Relaxed surfaces of TaSi2 (P6222)

Miller indices refer to the conventional cell with roughly a = 4.8 Å, c = 6.5 Å. A slab's termination, or an adsorbate's site, needn't be the most stable one. Unless it was free, the lattice is the bulk crystal's, which may come from another functional.

A (0001) slab (12 Si and 6 Ta atoms), relaxed in r2SCAN+rVV10:
18
Lattice="4.7699 0 0 -2.385 4.1309 0 0 0 25.8129" pbc="T T F"
Si 3.514 0.708 7.348
Si -1.129 3.423 7.348
Ta 1.192 2.065 7.527
Si 1.12 0.648 9.61
Ta -1.192 2.065 9.634
Si 1.265 3.483 9.61
Ta 2.385 0 11.81
Si 0.009 1.317 11.811
Si 2.376 2.814 11.811
Si 3.625 0.651 14.002
Ta 1.192 2.065 14.003
Si -1.24 3.48 14.002
Si 1.121 0.646 16.203
Ta -1.192 2.065 16.178
Si 1.264 3.485 16.203
Ta 2.385 0 18.286
Si 0.015 1.441 18.465
Si 2.37 2.689 18.465

A (10-11) slab (18 Si and 9 Ta atoms), relaxed in r2SCAN+rVV10:
27
Lattice="4.7699 0 0 2.385 7.7419 0 0 0 25.4392" pbc="T T F"
Si 1.246 1.529 7.614
Si 4.775 7.078 8.134
Ta 3.657 1.676 8.688
Si 3.483 4.242 8.661
Ta 2.38 6.494 9.238
Ta 1.152 3.479 9.802
Si 1.285 0.891 9.921
Si 4.772 5.735 10.263
Si 3.516 0.221 10.934
Si 3.506 2.777 10.999
Si 2.366 4.946 11.577
Si 1.24 2.077 12.128
Ta 3.582 7.186 12.125
Ta 4.758 4.257 12.72
Ta 3.582 1.327 13.314
Si 6.01 6.436 13.311
Si 2.366 3.567 13.862
Si 3.506 5.736 14.44
Si 1.131 0.55 14.505
Si 4.772 2.779 15.176
Si 6.055 7.623 15.518
Ta 5.922 5.034 15.637
Ta 2.38 2.019 16.202
Si 3.483 4.271 16.778
Ta 3.657 6.838 16.751
Si 4.775 1.435 17.305
Si 6.016 6.984 17.825

A (11-21) slab (30 Si and 15 Ta atoms), relaxed in r2SCAN+rVV10:
45
Lattice="8.1009 0 0 3.888 7.1069 0 0 0 24.7225" pbc="T T F"
Si 10.429 7.009 7.478
Si 4.959 2.259 7.626
Ta 3.646 4.611 7.7
Si 3.46 0.205 7.774
Si 1.855 2.767 7.823
Ta 8.742 5.093 7.952
Si 6.199 4.393 8.149
Si 4.751 6.829 8.118
Ta 7.532 2.095 8.332
Si 3.718 2.966 9.701
Ta 5.102 0.644 9.789
Si 10.365 5.415 9.856
Ta 1.924 1.097 10.039
Si 8.62 3.585 10.13
Si 7.271 5.811 10.05
Si 6.176 2.938 10.398
Si 7.574 0.473 10.537
Ta 4.765 5.241 10.479
Si 3.654 1.419 12.022
Ta 2.293 3.779 12.014
Si 9.014 6.127 11.961
Si 8.676 1.861 12.361
Ta 7.236 4.29 12.361
Si 5.802 6.71 12.361
Ta 6.169 1.274 12.708
Si 3.373 6.054 12.701
Si 4.772 3.612 12.762
Si 2.322 2.162 14.186
Ta 7.588 6.914 14.243
Si 8.931 4.572 14.324
Si 7.191 2.737 14.593
Ta 0.598 0.311 14.683
Si 5.885 4.989 14.672
Si 4.748 2.085 14.866
Ta 3.359 4.412 14.933
Si 10.087 6.741 15.022
Ta 9.02 2.977 16.391
Si 2.313 0.582 16.604
Si 7.643 5.25 16.573
Ta 5.809 3.354 16.77
Si 7.267 1.173 16.9
Si 4.531 5.642 16.949
Ta 4.79 0.486 17.022
Si 10.111 5.313 17.096
Si 3.318 2.794 17.244

A (11-20) slab (30 Si and 15 Ta atoms), relaxed in r2SCAN+rVV10 with the first 18 atoms held:
45
Lattice="6.5477 0 0 0 8.2617 0 0 0 25.6918" pbc="T T F"
Ta 3.274 0 11.087
Si 3.274 2.823 11.087
Si 3.274 5.439 11.087
Si 1.091 3.477 12.22
Si 5.456 4.785 12.22
Si 1.091 0.654 12.339
Ta 5.456 2.065 12.279
Ta 1.091 6.196 12.279
Si 5.456 7.608 12.339
Si 3.274 1.308 13.472
Ta 3.274 4.131 13.472
Si 3.274 6.953 13.472
Si 5.456 0.654 14.605
Si 1.091 7.608 14.605
Ta 1.091 2.065 14.664
Si 5.456 3.477 14.724
Si 1.091 4.785 14.724
Ta 5.456 6.196 14.664
Si 1.058 3.474 7.493
Si 5.49 4.788 7.493
Si 1.087 0.591 7.576
Si 5.46 7.671 7.576
Ta 5.517 2.08 7.682
Ta 1.03 6.182 7.682
Si 3.228 1.38 8.601
Si 3.32 6.881 8.601
Ta 3.274 4.131 8.705
Si 5.453 0.64 9.84
Si 1.094 7.621 9.84
Ta 1.079 2.069 9.899
Ta 5.469 6.193 9.899
Si 5.46 3.477 9.963
Si 1.088 4.785 9.963
Ta 3.274 0 15.888
Si 3.238 2.834 15.867
Si 3.31 5.428 15.867
Ta 5.374 2.074 16.963
Ta 1.174 6.188 16.963
Si 1.062 3.501 17.052
Si 5.486 4.761 17.052
Si 1.053 0.707 17.174
Si 5.495 7.555 17.174
Ta 3.274 4.131 18.118
Si 3.152 1.28 18.325
Si 3.395 6.982 18.325

A (10-12) slab (24 Si and 12 Ta atoms), relaxed in r2SCAN+rVV10:
36
Lattice="4.7699 0 0 0 10.5418 0 0 0 25.2058" pbc="T T F"
Si 3.595 2.615 7.625
Si 4.688 5.78 8.003
Si 3.65 8.659 8.309
Ta 1.2 1.841 8.415
Ta 2.371 4.702 8.821
Si 3.576 0.561 9.012
Ta 1.24 7.712 9.21
Si 4.756 3.76 9.501
Si 1.218 10.174 9.856
Si 3.608 6.652 10.006
Si 2.406 2.507 10.516
Si 1.121 5.589 10.874
Ta 3.596 9.084 10.936
Ta 4.764 1.472 11.289
Ta 3.563 4.482 11.736
Si 1.136 7.99 11.761
Si 2.351 0.453 12.092
Si 1.245 3.362 12.606
Si 3.63 6.957 12.6
Si 4.736 9.866 13.114
Si 3.521 2.329 13.445
Ta 1.179 5.837 13.47
Ta 2.379 8.847 13.917
Ta 1.211 1.235 14.269
Si 3.506 4.73 14.331
Si 0.021 7.812 14.689
Si 1.223 3.667 15.2
Si 3.603 0.145 15.35
Si 2.371 6.559 15.704
Ta 3.625 2.607 15.996
Si 1.191 9.758 16.194
Ta 4.756 5.617 16.385
Ta 3.585 8.479 16.791
Si 1.265 1.66 16.897
Si 2.303 4.539 17.203
Si 1.21 7.704 17.581

A (10-10) slab (36 Si and 18 Ta atoms), relaxed in r2SCAN+rVV10:
54
Lattice="4.7699 0 0 0 13.0955 0 0 0 27.2926" pbc="T T F"
Ta 2.385 1.091 7.744
Si 1.214 3.237 8.062
Si 3.556 12.041 8.062
Si 3.394 5.667 8.375
Si 1.376 9.611 8.375
Si 0 1.091 8.767
Si 0 7.639 8.822
Ta 3.543 3.261 9.51
Ta 1.102 5.422 9.51
Ta 3.668 9.856 9.51
Ta 1.227 12.017 9.51
Si 2.385 7.639 10.204
Si 2.385 1.091 10.346
Si 1.228 3.256 10.895
Si 3.484 5.463 10.934
Si 1.286 9.815 10.934
Si 3.542 12.022 10.895
Ta 0 1.091 11.611
Ta 0 7.639 11.597
Si 3.499 3.267 12.218
Si 1.229 5.45 12.209
Si 3.541 9.828 12.209
Si 1.271 12.011 12.218
Si 2.385 1.091 12.937
Si 2.385 7.639 12.885
Ta 1.18 3.286 13.645
Ta 3.565 5.444 13.648
Ta 1.205 9.834 13.648
Ta 3.59 11.992 13.645
Si 0 1.091 14.408
Si 0 7.639 14.355
Si 3.614 3.281 15.083
Si 1.114 5.463 15.074
Si 3.656 9.815 15.074
Si 1.156 11.997 15.083
Ta 2.385 1.091 15.696
Ta 2.385 7.639 15.682
Si 1.099 3.268 16.358
Si 3.613 5.475 16.397
Si 1.157 9.803 16.397
Si 3.67 12.01 16.358
Si 0 7.639 16.946
Si 0 1.091 17.088
Ta 3.487 3.308 17.783
Ta 1.158 5.47 17.782
Ta 3.612 9.808 17.782
Ta 1.283 11.97 17.783
Si 2.385 1.091 18.47
Si 2.385 7.639 18.525
Si 1.009 3.063 18.918
Si 3.761 12.215 18.918
Si 3.599 5.494 19.231
Si 1.171 9.784 19.231
Ta 0 7.639 19.549

A (22-43) slab (60 Si and 30 Ta atoms), relaxed in r2SCAN+rVV10:
90
Lattice="8.2617 0 0 4.1309 14.9226 0 0 0 24.4227" pbc="T T F"
Si 0.572 0.428 7.393
Si 1.551 2.782 7.474
Si 6.854 2.792 7.462
Si 3.436 5.386 7.486
Si 3.535 0.344 7.583
Ta 6.162 0.387 7.621
Ta 4.215 2.909 7.611
Si 8.843 5.193 7.596
Ta 6.151 5.258 7.672
Si 7.642 7.248 8.441
Si 4.814 7.251 8.411
Si 5.734 9.775 8.443
Si 10.943 9.718 8.5
Si 7.61 12.255 8.543
Ta 2.043 7.215 8.613
Ta 8.336 9.791 8.612
Si 4.701 12.107 8.621
Ta 10.3 12.217 8.719
Si 11.755 14.142 9.542
Si 8.886 14.179 9.487
Si 2.834 1.727 9.571
Si 5.428 1.732 9.633
Ta 8.278 1.739 9.59
Ta 2.051 4.202 9.642
Si 7.601 4.229 9.554
Ta 6.19 14.159 9.553
Si 4.761 4.183 9.712
Ta 4.171 8.594 10.533
Ta 6.185 6.144 10.631
Si 8.884 6.185 10.551
Si 6.969 8.626 10.554
Si 9.575 8.634 10.636
Si 3.485 11.114 10.595
Si 3.461 6.113 10.68
Ta 6.169 11.11 10.677
Si 8.877 11.083 10.73
Si 1.321 0.581 11.679
Ta 4.136 0.57 11.69
Si 6.972 0.57 11.683
Si 8.912 3.038 11.745
Si 3.464 3.083 11.672
Ta 6.187 3.057 11.723
Si 7.567 13.015 11.727
Ta 10.312 13.026 11.657
Si 4.761 13.071 11.656
Ta 2.056 5.004 12.699
Si 4.781 5.024 12.678
Si 2.841 7.491 12.74
Si 5.452 7.481 12.744
Ta 8.267 7.492 12.732
Si 7.568 9.969 12.696
Si 7.595 4.978 12.75
Si 4.761 9.913 12.767
Ta 10.312 9.958 12.766
Si 7.592 1.949 13.743
Ta 6.169 11.874 13.746
Si 8.878 11.902 13.693
Ta 2.054 1.917 13.791
Si 3.485 11.87 13.828
Si 9.575 14.35 13.786
Si 4.753 1.877 13.871
Ta 4.171 14.391 13.889
Si 6.969 14.358 13.869
Si 8.892 3.879 14.71
Ta 6.181 3.86 14.781
Ta 4.148 6.323 14.833
Si 9.559 6.329 14.79
Si 3.47 3.832 14.868
Si 6.966 6.334 14.852
Si 3.493 8.842 14.881
Ta 6.19 8.824 14.87
Si 8.886 8.805 14.936
Ta 10.3 10.768 15.703
Ta 6.174 0.846 15.81
Si 4.701 10.877 15.801
Ta 8.335 13.192 15.81
Si 7.61 10.729 15.88
Si 10.943 13.267 15.922
Si 0.683 0.812 16.011
Si 3.511 0.814 15.982
Si 5.734 13.209 15.98
Ta 2.02 2.804 16.751
Si 4.713 2.869 16.827
Ta 8.346 5.152 16.812
Si 7.666 7.717 16.84
Ta 10.293 7.674 16.802
Si 7.567 2.675 16.936
Si 5.682 5.279 16.949
Si 2.724 5.27 16.961
Si 4.702 7.634 17.03

A (21-31) slab (42 Si and 21 Ta atoms), relaxed in r2SCAN+rVV10 with the first 24 atoms held:
63
Lattice="8.1009 0 0 1.0795 10.4864 0 0 0 25.3918" pbc="T T F"
Si 5.797 7.76 10.779
Ta 1.962 9.45 10.791
Ta 2.304 4.797 11.044
Si 3.366 7.163 11.234
Ta 7.236 5.388 11.297
Si 3.673 2.514 11.601
Si 0.575 3.016 11.816
Si 4.77 4.794 11.867
Si 5.147 0.138 12.006
Si 1.909 0.817 12.297
Ta 6.174 2.507 12.31
Ta 7.596 8.341 12.563
Si 7.579 0.22 12.753
Ta 4.428 8.931 12.816
Si 0.865 6.057 13.12
Si 5.867 6.559 13.335
Si 1.962 8.338 13.386
Si 2.339 3.682 13.525
Si 7.201 4.361 13.816
Ta 3.366 6.051 13.829
Ta 3.708 1.398 14.082
Ta 0.54 1.989 14.335
Si 4.77 3.763 14.272
Si 6.157 9.601 14.639
Si 6.491 0.035 7.419
Si 3.293 0.186 7.94
Ta 7.538 2.221 8.002
Si 0.801 0.02 8.192
Ta 8.932 8.227 8.186
Ta 5.932 8.708 8.358
Si 2.224 5.963 8.562
Si 7.182 6.417 8.697
Si 3.383 8.137 8.705
Si 3.718 3.607 9.059
Si 0.601 4.17 9.109
Ta 4.745 5.916 9.369
Ta 5.133 1.237 9.522
Ta 1.967 1.805 9.711
Si 6.168 3.63 9.663
Si 7.561 9.465 10.122
Si 4.482 9.905 10.308
Si 7.583 1.24 10.399
Si 0.93 7.071 10.491
Si 6.181 1.406 14.88
Si 3.078 10.105 14.911
Si 7.626 7.245 15.014
Si 4.391 7.915 15.311
Ta 8.65 9.617 15.263
Ta 0.887 4.939 15.557
Si 1.945 7.317 15.826
Ta 5.79 5.558 15.863
Si 2.267 2.619 16.23
Si 7.205 3.274 16.357
Si 3.332 4.907 16.455
Ta 4.767 2.655 16.668
Si 3.786 0.265 16.768
Si 0.625 0.798 16.96
Ta 6.266 8.437 17.017
Si 6.23 0.426 17.219
Si 7.873 6.362 17.345
Ta 3.018 9.068 17.302
Si 4.228 6.883 17.642
Si 8.661 8.724 17.904

A (10-13) slab (36 Si and 18 Ta atoms), relaxed in r2SCAN+rVV10:
54
Lattice="4.7699 0 0 2.385 14.0161 0 0 0 27.7973" pbc="T T F"
Si 3.505 1.593 7.604
Ta 1.084 0.679 8.291
Si 4.671 4.744 8.506
Si 5.837 13.449 8.756
Ta 2.352 3.507 9.134
Si 3.656 7.532 9.361
Si 3.636 12.252 9.363
Si 4.733 2.483 9.62
Ta 1.252 6.381 10.07
Ta 6.036 11.158 10.091
Si 2.379 1.052 10.425
Si 3.636 9.811 10.364
Si 3.617 5.216 10.642
Ta 2.388 13.928 11.018
Si 6.022 8.692 11.116
Si 1.114 4.017 11.317
Si 4.773 12.751 11.609
Ta 3.55 2.771 11.965
Ta 3.636 7.43 12.017
Si 2.429 11.402 12.301
Si 1.235 1.52 12.626
Si 1.171 6.224 12.638
Ta 4.784 10.244 12.858
Si 3.513 0.346 13.24
Si 3.656 5.05 13.265
Si 2.374 9.104 13.479
Ta 1.205 3.785 13.905
Ta 3.591 13.122 13.893
Si 4.759 7.803 14.318
Si 6.041 11.857 14.532
Si 3.513 2.545 14.558
Ta 2.399 6.663 14.939
Si 1.235 1.371 15.171
Si 3.555 10.683 15.159
Si 4.813 5.505 15.496
Ta 3.55 0.12 15.832
Ta 6.021 9.477 15.781
Si 2.388 4.156 16.188
Si 3.499 12.89 16.481
Si 3.637 8.216 16.681
Ta 4.773 2.98 16.779
Si 6.002 11.691 17.155
Si 2.379 1.839 17.372
Si 1.251 7.096 17.433
Ta 3.651 5.749 17.706
Ta 3.636 10.526 17.727
Si 4.733 0.408 18.178
Si 1.25 4.656 18.434
Si 6.04 9.376 18.437
Ta 4.737 13.401 18.663
Si 3.452 3.459 19.041
Si 2.286 12.164 19.291
Ta 1.085 2.213 19.506
Si 3.505 1.299 20.193

A (21-30) slab (42 Si and 21 Ta atoms), relaxed in r2SCAN+rVV10 with the first 24 atoms held:
63
Lattice="6.5477 0 0 0 12.62 0 0 0 26.1544" pbc="T T F"
Ta 3.274 4.958 11.106
Ta 1.091 11.268 11.106
Si 5.456 9.871 11.314
Si 3.274 2.186 11.639
Si 1.091 8.586 11.562
Ta 5.456 7.211 11.887
Si 3.274 12.237 12.134
Si 1.091 5.837 12.212
Si 5.456 4.552 12.459
Ta 1.091 3.155 12.667
Ta 3.274 9.465 12.667
Si 5.456 1.758 12.876
Si 1.091 0.473 13.123
Si 3.274 6.693 13.201
Ta 5.456 11.719 13.448
Si 3.274 4.124 13.695
Si 1.091 10.344 13.773
Si 5.456 9.059 14.02
Ta 3.274 1.352 14.229
Ta 1.091 7.662 14.229
Si 5.456 6.265 14.437
Si 1.091 4.98 14.684
Si 3.274 11.2 14.762
Ta 5.456 3.606 15.009
Si 3.064 10.962 7.669
Ta 3.246 8.493 8.114
Si 5.416 1.027 8.179
Ta 1.066 2.165 8.236
Si 0.996 12.185 8.443
Si 3.288 5.895 8.522
Si 3.312 3.174 8.86
Ta 5.388 10.869 8.857
Si 1.036 9.4 9.026
Si 5.472 8.178 9.254
Ta 3.229 0.396 9.503
Si 5.455 5.412 9.747
Ta 1.096 6.765 9.674
Si 1.088 4.086 9.949
Si 3.239 10.24 10.104
Ta 5.457 2.692 10.328
Si 3.292 7.716 10.573
Si 1.099 1.32 10.697
Si 5.447 0.045 10.858
Si 3.265 8.651 15.226
Si 1.086 2.219 15.324
Si 5.46 0.958 15.56
Ta 1.08 12.185 15.748
Ta 3.258 5.881 15.841
Si 5.487 10.762 15.943
Si 1.076 9.492 16.308
Si 3.313 3.17 16.419
Ta 5.402 8.119 16.544
Si 3.243 0.469 16.931
Si 0.996 6.706 16.916
Si 5.439 5.371 17.136
Ta 1.02 4.035 17.174
Ta 3.327 10.421 17.331
Si 5.452 2.562 17.563
Si 2.961 7.924 17.626
Si 1.115 1.426 17.79
Ta 5.555 12.519 17.943
Si 5.669 9.922 18.387
Si 1.185 11.322 18.386

A (11-22) slab (36 Si and 18 Ta atoms), relaxed in r2SCAN+rVV10:
54
Lattice="8.1009 0 0 0 8.2617 0 0 0 25.2772" pbc="T T F"
Si 0.185 7.677 7.395
Ta 0.194 2.086 7.621
Si 0.113 4.715 7.568
Si 2.612 1.419 7.754
Si 2.535 6.699 7.767
Ta 2.652 4.048 7.916
Si 5.112 4.766 8.144
Si 4.926 7.704 8.17
Ta 5.039 2.102 8.293
Si 6.904 3.491 9.321
Si 6.845 0.642 9.353
Ta 6.871 6.203 9.358
Si 1.242 5.43 9.708
Ta 1.259 8.257 9.714
Si 1.251 2.841 9.784
Si 3.737 0.656 10.02
Ta 3.699 6.218 10.095
Si 3.666 3.499 10.168
Si 5.508 7.621 11.296
Ta 5.482 2.072 11.358
Si 5.447 4.8 11.396
Si 7.927 6.942 11.636
Si 7.935 1.291 11.653
Ta 7.917 4.124 11.678
Ta 2.29 2.078 12.028
Si 2.321 4.802 11.973
Si 2.258 7.614 12.038
Si 4.114 3.483 13.239
Ta 4.082 6.209 13.249
Si 4.051 0.671 13.305
Si 6.545 2.812 13.641
Si 6.538 5.422 13.625
Ta 6.556 8.255 13.599
Si 0.925 0.67 13.881
Ta 0.89 6.203 13.92
Si 0.864 3.49 13.981
Si 2.706 7.63 15.109
Ta 2.672 2.087 15.183
Si 2.635 4.787 15.257
Si 5.121 6.972 15.494
Si 5.13 1.299 15.569
Ta 5.112 4.126 15.563
Ta 7.602 2.072 15.919
Si 7.628 4.773 15.924
Si 7.569 7.622 15.956
Ta 1.333 6.233 16.984
Si 1.26 0.635 17.133
Si 1.446 3.574 17.108
Ta 3.72 8.178 17.361
Si 3.837 2.568 17.51
Si 3.76 5.55 17.523
Si 6.259 0.584 17.709
Ta 6.178 6.217 17.656
Si 6.186 3.546 17.883

A (20-21) slab (72 Si and 36 Ta atoms), relaxed in r2SCAN+rVV10:
108
Lattice="4.7699 0 0 0 27.4631 0 0 0 26.7841" pbc="T T F"
Si 1.165 18.68 7.457
Si 3.481 5.118 7.746
Ta 4.707 20.859 7.776
Si 2.406 0.308 8.11
Si 3.415 25.433 8.143
Ta 3.604 2.61 8.216
Si 4.743 13.924 8.237
Si 0.96 11.404 8.261
Ta 1.197 16.233 8.296
Si 4.177 23.254 8.363
Si 2.329 20.492 8.711
Ta 1.149 4.651 8.829
Si 0.049 6.981 8.783
Si 1.484 9.161 8.808
Ta 3.62 18.266 8.846
Si 1.195 24.962 9.2
Si 1.233 2.148 9.291
Si 3.591 11.219 9.382
Si 3.609 15.767 9.395
Ta 4.752 27.311 9.409
Ta 2.315 13.482 9.489
Si 2.419 6.494 10.134
Ta 1.208 22.446 10.06
Si 3.515 4.224 10.166
Ta 3.641 8.777 10.213
Si 1.144 17.856 10.204
Si 0.018 20.118 10.243
Si 2.362 26.88 10.567
Si 3.478 1.713 10.674
Si 4.707 13.106 10.685
Ta 3.531 24.536 10.691
Si 1.102 15.381 10.783
Ta 1.172 10.825 10.871
Si 1.251 3.777 11.342
Si 3.634 22.05 11.346
Si 3.644 17.449 11.393
Ta 2.405 19.752 11.438
Ta 0.032 6.059 11.454
Si 1.293 8.323 11.472
Ta 1.164 1.269 11.994
Si 1.092 24.15 12.028
Si 4.738 26.417 12.031
Ta 3.55 14.962 12.128
Si 3.496 10.416 12.183
Si 2.353 12.683 12.199
Ta 3.593 3.349 12.709
Si 2.4 5.662 12.659
Si 3.546 7.939 12.746
Si 0.006 19.358 12.709
Si 1.124 21.673 12.657
Ta 1.19 17.051 12.786
Si 3.596 23.747 13.288
Ta 2.356 26.022 13.309
Si 3.614 0.835 13.358
Si 1.229 10.007 13.426
Ta 4.741 12.284 13.475
Si 1.211 14.559 13.496
Si 1.161 2.904 14.038
Ta 3.575 21.255 13.998
Si 0.016 5.18 14.126
Ta 1.208 7.493 14.075
Si 3.509 16.632 14.128
Si 2.391 18.947 14.075
Si 1.111 0.426 14.601
Si 4.738 25.622 14.585
Ta 1.165 23.344 14.656
Ta 3.549 9.573 14.79
Si 2.353 11.888 14.753
Si 3.477 14.155 14.756
Si 3.678 2.519 15.312
Ta 2.417 4.783 15.33
Ta 0.02 18.554 15.346
Si 3.636 7.065 15.442
Si 1.249 16.255 15.438
Si 1.259 20.856 15.391
Ta 3.557 0.017 15.913
Si 3.487 22.924 16.002
Si 1.094 9.129 16.11
Ta 1.146 13.769 16.094
Si 2.322 25.2 16.1
Si 4.747 11.426 16.217
Si 2.403 18.187 16.541
Ta 1.256 2.065 16.571
Si 1.13 6.619 16.618
Si 3.528 20.45 16.58
Si 0.034 4.348 16.65
Ta 3.593 15.86 16.724
Ta 4.7 24.823 17.295
Ta 2.367 10.994 17.375
Si 1.224 22.539 17.389
Si 1.206 27.086 17.402
Si 3.618 8.694 17.493
Si 3.579 13.343 17.584
Ta 1.235 20.039 17.938
Si 3.869 1.681 17.976
Si 2.434 3.861 18.001
Ta 3.534 6.191 17.955
Si 4.714 17.813 18.073
Si 1.792 15.052 18.421
Ta 3.582 22.072 18.488
Si 2.358 24.382 18.547
Si 3.345 26.902 18.523
Ta 1.219 8.233 18.568
Si 1.03 12.872 18.641
Si 0.021 10.534 18.674
Si 1.096 5.724 19.038
Ta 2.322 17.446 19.008
Si 3.55 19.625 19.327
